Relaxed crystal structures

HgRu15C64O64 (C2/m), relaxed in r2SCAN+rVV10:
{"group": "C2/m", "cell": {"a": 13.895, "b": 22.728, "c": 15.092, "beta": 109.93}, "sites": [["Hg", "2a", 0, 0, 0], ["Ru", "2b", 0, 0.5, 0], ["Ru", "2c", 0, 0, 0.5], ["Ru", "2d", 0, 0.5, 0.5], ["Ru", "4g", 0, 0.1191, 0], ["Ru", "4g", 0, 0.2466, 0], ["Ru", "4g", 0, 0.3734, 0], ["Ru", "4h", 0, 0.1252, 0.5], ["Ru", "4h", 0, 0.25, 0.5], ["Ru", "4h", 0, 0.375, 0.5], ["C", "4i", 0.0315, 0, 0.3848], ["C", "4i", 0.1451, 0, 0.5706], ["C", "4i", 0.1545, 0, 0.8792], ["C", "4i", 0.181, 0, 0.1987], ["C", "4i", 0.3526, 0, 0.4602], ["C", "4i", 0.3888, 0, 0.0495], ["C", "4i", 0.406, 0, 0.8719], ["C", "4i", 0.4943, 0, 0.3699], ["C", "8j", 0.0072, 0.1183, 0.874], ["C", "8j", 0.0093, 0.2498, 0.3748], ["C", "8j", 0.0117, 0.373, 0.8757], ["C", "8j", 0.1005, 0.3763, 0.4373], ["C", "8j", 0.1022, 0.2469, 0.9392], ["C", "8j", 0.1042, 0.1256, 0.4415], ["C", "8j", 0.1059, 0.1252, 0.6233], ["C", "8j", 0.1076, 0.2454, 0.1223], ["C", "8j", 0.1088, 0.3731, 0.6215], ["C", "8j", 0.1474, 0.3742, 0.0585], ["C", "8j", 0.1479, 0.1194, 0.0557], ["C", "8j", 0.1477, 0.2492, 0.5567], ["O", "4i", 0.0522, 0, 0.3178], ["O", "4i", 0.1499, 0, 0.8032], ["O", "4i", 0.2311, 0, 0.6113], ["O", "4i", 0.2631, 0, 0.2471], ["O", "4i", 0.2653, 0, 0.4375], ["O", "4i", 0.324, 0, 0.0801], ["O", "4i", 0.3515, 0, 0.7957], ["O", "4i", 0.4915, 0, 0.2934], ["O", "8j", 0.0099, 0.1184, 0.7991], ["O", "8j", 0.0135, 0.2492, 0.3004], ["O", "8j", 0.0172, 0.373, 0.8018], ["O", "8j", 0.1598, 0.3775, 0.4002], ["O", "8j", 0.1625, 0.2475, 0.9032], ["O", "8j", 0.1655, 0.1263, 0.4067], ["O", "8j", 0.1691, 0.1257, 0.6954], ["O", "8j", 0.1715, 0.2445, 0.194], ["O", "8j", 0.173, 0.3712, 0.6929], ["O", "8j", 0.2344, 0.3754, 0.0939], ["O", "8j", 0.235, 0.1206, 0.0903], ["O", "8j", 0.2348, 0.2482, 0.5915]]}

SnRu15C64O64 (C2/m), relaxed in r2SCAN+rVV10:
{"group": "C2/m", "cell": {"a": 13.575, "b": 22.982, "c": 15.398, "beta": 113.39}, "sites": [["Sn", "2a", 0, 0, 0], ["Ru", "2b", 0, 0.5, 0], ["Ru", "2c", 0, 0, 0.5], ["Ru", "2d", 0, 0.5, 0.5], ["Ru", "4g", 0, 0.1275, 0], ["Ru", "4g", 0, 0.2522, 0], ["Ru", "4g", 0, 0.376, 0], ["Ru", "4h", 0, 0.125, 0.5], ["Ru", "4h", 0, 0.25, 0.5], ["Ru", "4h", 0, 0.375, 0.5], ["C", "4i", 0.0102, 0, 0.3785], ["C", "4i", 0.0967, 0, 0.8921], ["C", "4i", 0.14, 0, 0.1662], ["C", "4i", 0.1551, 0, 0.5611], ["C", "4i", 0.3451, 0, 0.4457], ["C", "4i", 0.3879, 0, 0.0474], ["C", "4i", 0.3946, 0, 0.8708], ["C", "4i", 0.4972, 0, 0.373], ["C", "8j", 0.0021, 0.1256, 0.8744], ["C", "8j", 0.0031, 0.2507, 0.3751], ["C", "8j", 0.0039, 0.3752, 0.8755], ["C", "8j", 0.1012, 0.2499, 0.9402], ["C", "8j", 0.1005, 0.3754, 0.4394], ["C", "8j", 0.1019, 0.1256, 0.4409], ["C", "8j", 0.1161, 0.1245, 0.6245], ["C", "8j", 0.1165, 0.2512, 0.1242], ["C", "8j", 0.1173, 0.3747, 0.6238], ["C", "8j", 0.1552, 0.1279, 0.0587], ["C", "8j", 0.1552, 0.2494, 0.5587], ["C", "8j", 0.155, 0.3758, 0.0589], ["O", "4i", 0.0177, 0, 0.3072], ["O", "4i", 0.1705, 0, 0.8753], ["O", "4i", 0.227, 0, 0.2174], ["O", "4i", 0.2466, 0, 0.5963], ["O", "4i", 0.2534, 0, 0.4122], ["O", "4i", 0.3215, 0, 0.0757], ["O", "4i", 0.3329, 0, 0.7944], ["O", "4i", 0.4941, 0, 0.2978], ["O", "8j", 0.0027, 0.1285, 0.8002], ["O", "8j", 0.0042, 0.2514, 0.3014], ["O", "8j", 0.0052, 0.3748, 0.8018], ["O", "8j", 0.1592, 0.3757, 0.4029], ["O", "8j", 0.16, 0.248, 0.9038], ["O", "8j", 0.1614, 0.126, 0.4052], ["O", "8j", 0.1843, 0.1239, 0.6979], ["O", "8j", 0.1848, 0.2505, 0.1976], ["O", "8j", 0.1862, 0.3747, 0.6968], ["O", "8j", 0.247, 0.1278, 0.0946], ["O", "8j", 0.2468, 0.2489, 0.5941], ["O", "8j", 0.2467, 0.376, 0.0943]]}

CaRu15C64O64 (C2/m), relaxed in r2SCAN+rVV10:
{"group": "C2/m", "cell": {"a": 13.678, "b": 22.997, "c": 15.138, "beta": 111.3}, "sites": [["Ca", "2a", 0, 0, 0], ["Ru", "2b", 0, 0.5, 0], ["Ru", "2c", 0, 0, 0.5], ["Ru", "2d", 0, 0.5, 0.5], ["Ru", "4g", 0, 0.1292, 0], ["Ru", "4g", 0, 0.253, 0], ["Ru", "4g", 0, 0.3765, 0], ["Ru", "4h", 0, 0.1251, 0.5], ["Ru", "4h", 0, 0.25, 0.5], ["Ru", "4h", 0, 0.375, 0.5], ["C", "4i", 0.02, 0, 0.38], ["C", "4i", 0.1164, 0, 0.8933], ["C", "4i", 0.1506, 0, 0.5649], ["C", "4i", 0.1587, 0, 0.1662], ["C", "4i", 0.3487, 0, 0.4532], ["C", "4i", 0.3831, 0, 0.0424], ["C", "4i", 0.4045, 0, 0.8696], ["C", "4i", 0.4928, 0, 0.3697], ["C", "8j", 0.006, 0.1244, 0.8746], ["C", "8j", 0.0074, 0.2499, 0.3745], ["C", "8j", 0.0087, 0.3746, 0.8751], ["C", "8j", 0.1013, 0.3755, 0.438], ["C", "8j", 0.1023, 0.25, 0.9393], ["C", "8j", 0.1035, 0.1258, 0.4405], ["C", "8j", 0.1107, 0.1245, 0.6242], ["C", "8j", 0.1116, 0.2505, 0.1235], ["C", "8j", 0.1126, 0.3746, 0.623], ["C", "8j", 0.1512, 0.1253, 0.0576], ["C", "8j", 0.1513, 0.3763, 0.0586], ["C", "8j", 0.1516, 0.2495, 0.5581], ["O", "4i", 0.033, 0, 0.3095], ["O", "4i", 0.1662, 0, 0.8485], ["O", "4i", 0.2334, 0, 0.2301], ["O", "4i", 0.2397, 0, 0.6023], ["O", "4i", 0.259, 0, 0.4237], ["O", "4i", 0.3124, 0, 0.0661], ["O", "4i", 0.348, 0, 0.7925], ["O", "4i", 0.4859, 0, 0.2922], ["O", "8j", 0.008, 0.1217, 0.7995], ["O", "8j", 0.0108, 0.2497, 0.3002], ["O", "8j", 0.0124, 0.3734, 0.8009], ["O", "8j", 0.161, 0.3761, 0.4012], ["O", "8j", 0.1623, 0.2478, 0.9029], ["O", "8j", 0.1642, 0.1263, 0.4048], ["O", "8j", 0.1762, 0.1239, 0.6972], ["O", "8j", 0.1774, 0.2486, 0.1963], ["O", "8j", 0.179, 0.3745, 0.6955], ["O", "8j", 0.2409, 0.1239, 0.0934], ["O", "8j", 0.2409, 0.2489, 0.5932], ["O", "8j", 0.2408, 0.3769, 0.0937]]}

BeRu15C64O64 (C2/m), relaxed in r2SCAN+rVV10:
{"group": "C2/m", "cell": {"a": 13.551, "b": 22.817, "c": 15.158, "beta": 112.96}, "sites": [["Be", "2a", 0, 0, 0], ["Ru", "2b", 0, 0.5, 0], ["Ru", "2c", 0, 0, 0.5], ["Ru", "2d", 0, 0.5, 0.5], ["Ru", "4g", 0, 0.1215, 0], ["Ru", "4g", 0, 0.2482, 0], ["Ru", "4g", 0, 0.3741, 0], ["Ru", "4h", 0, 0.125, 0.5], ["Ru", "4h", 0, 0.25, 0.5], ["Ru", "4h", 0, 0.375, 0.5], ["C", "4i", 0.0032, 0, 0.3733], ["C", "4i", 0.0928, 0, 0.9367], ["C", "4i", 0.1042, 0, 0.1249], ["C", "4i", 0.1549, 0, 0.5586], ["C", "4i", 0.3452, 0, 0.4403], ["C", "4i", 0.3824, 0, 0.8755], ["C", "4i", 0.3991, 0, 0.0618], ["C", "4i", 0.4948, 0, 0.626], ["C", "8j", 0.0043, 0.2504, 0.3737], ["C", "8j", 0.0039, 0.3746, 0.8735], ["C", "8j", 0.0045, 0.1262, 0.874], ["C", "8j", 0.1016, 0.125, 0.4391], ["C", "8j", 0.1018, 0.2504, 0.9393], ["C", "8j", 0.102, 0.375, 0.4395], ["C", "8j", 0.1164, 0.1253, 0.6253], ["C", "8j", 0.1162, 0.3752, 0.6254], ["C", "8j", 0.1166, 0.2466, 0.1252], ["C", "8j", 0.1549, 0.1175, 0.059], ["C", "8j", 0.1549, 0.2499, 0.559], ["C", "8j", 0.1549, 0.3737, 0.0587], ["O", "4i", 0.0042, 0, 0.2983], ["O", "4i", 0.1579, 0, 0.9066], ["O", "4i", 0.1762, 0, 0.1961], ["O", "4i", 0.2464, 0, 0.594], ["O", "4i", 0.2537, 0, 0.4043], ["O", "4i", 0.3127, 0, 0.8023], ["O", "4i", 0.34, 0, 0.0988], ["O", "4i", 0.4922, 0, 0.7004], ["O", "8j", 0.0065, 0.1284, 0.7994], ["O", "8j", 0.0063, 0.2508, 0.299], ["O", "8j", 0.0056, 0.3751, 0.7987], ["O", "8j", 0.1611, 0.1249, 0.4025], ["O", "8j", 0.1616, 0.2527, 0.9031], ["O", "8j", 0.1619, 0.375, 0.4033], ["O", "8j", 0.185, 0.1254, 0.6991], ["O", "8j", 0.1854, 0.2456, 0.1988], ["O", "8j", 0.1849, 0.3755, 0.6991], ["O", "8j", 0.2463, 0.2498, 0.5945], ["O", "8j", 0.2464, 0.3734, 0.0941], ["O", "8j", 0.2466, 0.1175, 0.0948]]}

CdRu15C64O64 (C2/m), relaxed in r2SCAN+rVV10:
{"group": "C2/m", "cell": {"a": 13.767, "b": 22.748, "c": 15.291, "beta": 111.93}, "sites": [["Cd", "2a", 0, 0, 0], ["Ru", "2b", 0, 0.5, 0], ["Ru", "2c", 0, 0, 0.5], ["Ru", "2d", 0, 0.5, 0.5], ["Ru", "4g", 0, 0.12, 0], ["Ru", "4g", 0, 0.2472, 0], ["Ru", "4g", 0, 0.3736, 0], ["Ru", "4h", 0, 0.125, 0.5], ["Ru", "4h", 0, 0.2499, 0.5], ["Ru", "4h", 0, 0.375, 0.5], ["C", "4i", 0.0199, 0, 0.3816], ["C", "4i", 0.1269, 0, 0.8747], ["C", "4i", 0.1505, 0, 0.5643], ["C", "4i", 0.1601, 0, 0.1893], ["C", "4i", 0.349, 0, 0.4518], ["C", "4i", 0.3798, 0, 0.0361], ["C", "4i", 0.4111, 0, 0.8679], ["C", "4i", 0.493, 0, 0.371], ["C", "8j", 0.005, 0.119, 0.8752], ["C", "8j", 0.0062, 0.2498, 0.3754], ["C", "8j", 0.0082, 0.3732, 0.8761], ["C", "8j", 0.1001, 0.3758, 0.4386], ["C", "8j", 0.1014, 0.2476, 0.94], ["C", "8j", 0.1028, 0.1257, 0.4416], ["C", "8j", 0.1109, 0.1244, 0.6239], ["C", "8j", 0.1121, 0.2454, 0.1231], ["C", "8j", 0.1132, 0.374, 0.6226], ["C", "8j", 0.1512, 0.1191, 0.0574], ["C", "8j", 0.1513, 0.2493, 0.5577], ["C", "8j", 0.1511, 0.3736, 0.0586], ["O", "4i", 0.0338, 0, 0.3125], ["O", "4i", 0.1767, 0, 0.8307], ["O", "4i", 0.2396, 0, 0.6008], ["O", "4i", 0.2482, 0, 0.2241], ["O", "4i", 0.2595, 0, 0.4216], ["O", "4i", 0.3083, 0, 0.0572], ["O", "4i", 0.3603, 0, 0.7895], ["O", "4i", 0.4864, 0, 0.2944], ["O", "8j", 0.0068, 0.1189, 0.801], ["O", "8j", 0.0092, 0.2493, 0.3017], ["O", "8j", 0.012, 0.3731, 0.8027], ["O", "8j", 0.1589, 0.3766, 0.4019], ["O", "8j", 0.1608, 0.2484, 0.9041], ["O", "8j", 0.163, 0.1263, 0.4065], ["O", "8j", 0.1764, 0.1238, 0.6967], ["O", "8j", 0.1781, 0.2442, 0.1957], ["O", "8j", 0.1798, 0.3731, 0.6948], ["O", "8j", 0.2406, 0.1198, 0.093], ["O", "8j", 0.2406, 0.2485, 0.5926], ["O", "8j", 0.2405, 0.374, 0.0933]]}

PbRu15C64O64 (C2/m), relaxed in r2SCAN+rVV10:
{"group": "C2/m", "cell": {"a": 13.69, "b": 23.101, "c": 15.13, "beta": 110.84}, "sites": [["Pb", "2a", 0, 0, 0], ["Ru", "2b", 0, 0.5, 0], ["Ru", "2c", 0, 0, 0.5], ["Ru", "2d", 0, 0.5, 0.5], ["Ru", "4g", 0, 0.1323, 0], ["Ru", "4g", 0, 0.255, 0], ["Ru", "4g", 0, 0.3774, 0], ["Ru", "4h", 0, 0.1251, 0.5], ["Ru", "4h", 0, 0.25, 0.5], ["Ru", "4h", 0, 0.375, 0.5], ["C", "4i", 0.0236, 0, 0.3815], ["C", "4i", 0.118, 0, 0.8807], ["C", "4i", 0.1496, 0, 0.5665], ["C", "4i", 0.1649, 0, 0.1755], ["C", "4i", 0.3494, 0, 0.4552], ["C", "4i", 0.3798, 0, 0.038], ["C", "4i", 0.4091, 0, 0.8689], ["C", "4i", 0.4917, 0, 0.3694], ["C", "8j", 0.0068, 0.1272, 0.8746], ["C", "8j", 0.0083, 0.2503, 0.3746], ["C", "8j", 0.0097, 0.3751, 0.8754], ["C", "8j", 0.1015, 0.3757, 0.4378], ["C", "8j", 0.1026, 0.2507, 0.9393], ["C", "8j", 0.1039, 0.1259, 0.4405], ["C", "8j", 0.1096, 0.1246, 0.6239], ["C", "8j", 0.1105, 0.2532, 0.1231], ["C", "8j", 0.1117, 0.3744, 0.6225], ["C", "8j", 0.1508, 0.1292, 0.0575], ["C", "8j", 0.1509, 0.2494, 0.5579], ["C", "8j", 0.1506, 0.3776, 0.0585], ["O", "4i", 0.0387, 0, 0.3119], ["O", "4i", 0.1671, 0, 0.8351], ["O", "4i", 0.238, 0, 0.6048], ["O", "4i", 0.2435, 0, 0.2339], ["O", "4i", 0.26, 0, 0.4268], ["O", "4i", 0.3067, 0, 0.0586], ["O", "4i", 0.3552, 0, 0.7915], ["O", "4i", 0.4838, 0, 0.2917], ["O", "8j", 0.0092, 0.1248, 0.7995], ["O", "8j", 0.0119, 0.2504, 0.3004], ["O", "8j", 0.0138, 0.3736, 0.8012], ["O", "8j", 0.1613, 0.3765, 0.4009], ["O", "8j", 0.1627, 0.2472, 0.9029], ["O", "8j", 0.1649, 0.1265, 0.405], ["O", "8j", 0.1745, 0.124, 0.6965], ["O", "8j", 0.1757, 0.2518, 0.1957], ["O", "8j", 0.1775, 0.374, 0.6947], ["O", "8j", 0.2401, 0.1278, 0.0933], ["O", "8j", 0.2398, 0.2486, 0.593], ["O", "8j", 0.2397, 0.3786, 0.0936]]}

MgRu15C64O64 (C2/m), relaxed in r2SCAN+rVV10:
{"group": "C2/m", "cell": {"a": 13.606, "b": 22.877, "c": 15.247, "beta": 112.85}, "sites": [["Mg", "2a", 0, 0, 0], ["Ru", "2b", 0, 0.5, 0], ["Ru", "2c", 0, 0, 0.5], ["Ru", "2d", 0, 0.5, 0.5], ["Ru", "4g", 0, 0.1246, 0], ["Ru", "4g", 0, 0.2502, 0], ["Ru", "4g", 0, 0.375, 0], ["Ru", "4h", 0, 0.125, 0.5], ["Ru", "4h", 0, 0.25, 0.5], ["Ru", "4h", 0, 0.375, 0.5], ["C", "4i", 0.0095, 0, 0.3768], ["C", "4i", 0.1038, 0, 0.9108], ["C", "4i", 0.1332, 0, 0.1533], ["C", "4i", 0.154, 0, 0.5609], ["C", "4i", 0.346, 0, 0.4458], ["C", "4i", 0.3918, 0, 0.0525], ["C", "4i", 0.3921, 0, 0.8719], ["C", "4i", 0.4987, 0, 0.3723], ["C", "8j", 0.0039, 0.1242, 0.8746], ["C", "8j", 0.0045, 0.2499, 0.3744], ["C", "8j", 0.0049, 0.3746, 0.8746], ["C", "8j", 0.1015, 0.2502, 0.9396], ["C", "8j", 0.1011, 0.3751, 0.4392], ["C", "8j", 0.102, 0.1254, 0.4401], ["C", "8j", 0.1151, 0.1248, 0.6248], ["C", "8j", 0.1155, 0.2477, 0.1244], ["C", "8j", 0.1159, 0.375, 0.6243], ["C", "8j", 0.1537, 0.1203, 0.0584], ["C", "8j", 0.1542, 0.2498, 0.5587], ["C", "8j", 0.154, 0.3743, 0.0588], ["O", "4i", 0.0158, 0, 0.3041], ["O", "4i", 0.1678, 0, 0.8809], ["O", "4i", 0.2129, 0, 0.2152], ["O", "4i", 0.245, 0, 0.5965], ["O", "4i", 0.2549, 0, 0.4126], ["O", "4i", 0.3277, 0, 0.0838], ["O", "4i", 0.3286, 0, 0.7962], ["O", "4i", 0.4967, 0, 0.2967], ["O", "8j", 0.0052, 0.1229, 0.7999], ["O", "8j", 0.0065, 0.2497, 0.3002], ["O", "8j", 0.007, 0.3744, 0.8004], ["O", "8j", 0.1605, 0.3753, 0.4028], ["O", "8j", 0.161, 0.2507, 0.9034], ["O", "8j", 0.1616, 0.1256, 0.4041], ["O", "8j", 0.1829, 0.1245, 0.6983], ["O", "8j", 0.1835, 0.2459, 0.1978], ["O", "8j", 0.1843, 0.3753, 0.6975], ["O", "8j", 0.2451, 0.1191, 0.0944], ["O", "8j", 0.2452, 0.2495, 0.594], ["O", "8j", 0.2451, 0.374, 0.094]]}

ZnRu15C64O64 (C2/m), relaxed in r2SCAN+rVV10:
{"group": "C2/m", "cell": {"a": 13.718, "b": 22.685, "c": 15.327, "beta": 113.59}, "sites": [["Zn", "2a", 0, 0, 0], ["Ru", "2b", 0, 0.5, 0], ["Ru", "2c", 0, 0, 0.5], ["Ru", "2d", 0, 0.5, 0.5], ["Ru", "4g", 0, 0.1167, 0], ["Ru", "4g", 0, 0.2452, 0], ["Ru", "4g", 0, 0.3726, 0], ["Ru", "4h", 0, 0.1251, 0.5], ["Ru", "4h", 0, 0.2501, 0.5], ["Ru", "4h", 0, 0.375, 0.5], ["C", "4i", 0.0194, 0, 0.1739], ["C", "4i", 0.0994, 0, 0.4393], ["C", "4i", 0.1198, 0, 0.6227], ["C", "4i", 0.1922, 0, 0.0955], ["C", "4i", 0.3464, 0, 0.9383], ["C", "4i", 0.3849, 0, 0.375], ["C", "4i", 0.3986, 0, 0.5585], ["C", "4i", 0.4999, 0, 0.1264], ["C", "8j", 0.0031, 0.1251, 0.3747], ["C", "8j", 0.0032, 0.3746, 0.3747], ["C", "8j", 0.0036, 0.2447, 0.8749], ["C", "8j", 0.1003, 0.2498, 0.4402], ["C", "8j", 0.0996, 0.3722, 0.9394], ["C", "8j", 0.1012, 0.1155, 0.9412], ["C", "8j", 0.1153, 0.1194, 0.125], ["C", "8j", 0.1165, 0.2504, 0.6247], ["C", "8j", 0.1169, 0.3731, 0.1244], ["C", "8j", 0.1539, 0.1253, 0.5585], ["C", "8j", 0.1538, 0.2475, 0.0587], ["C", "8j", 0.1538, 0.3753, 0.5585], ["O", "4i", 0.0301, 0, 0.7822], ["O", "4i", 0.1587, 0, 0.404], ["O", "4i", 0.1919, 0, 0.6938], ["O", "4i", 0.2561, 0, 0.899], ["O", "4i", 0.2717, 0, 0.0893], ["O", "4i", 0.3169, 0, 0.3012], ["O", "4i", 0.3389, 0, 0.5934], ["O", "4i", 0.4972, 0, 0.7981], ["O", "8j", 0.005, 0.1252, 0.3008], ["O", "8j", 0.005, 0.3742, 0.3008], ["O", "8j", 0.0057, 0.2449, 0.801], ["O", "8j", 0.1579, 0.3718, 0.9031], ["O", "8j", 0.1591, 0.2496, 0.4044], ["O", "8j", 0.1605, 0.1161, 0.9058], ["O", "8j", 0.1836, 0.1213, 0.1986], ["O", "8j", 0.1853, 0.2509, 0.6979], ["O", "8j", 0.1858, 0.3735, 0.1976], ["O", "8j", 0.2447, 0.1254, 0.5935], ["O", "8j", 0.2445, 0.2503, 0.0936], ["O", "8j", 0.2447, 0.3754, 0.5934]]}
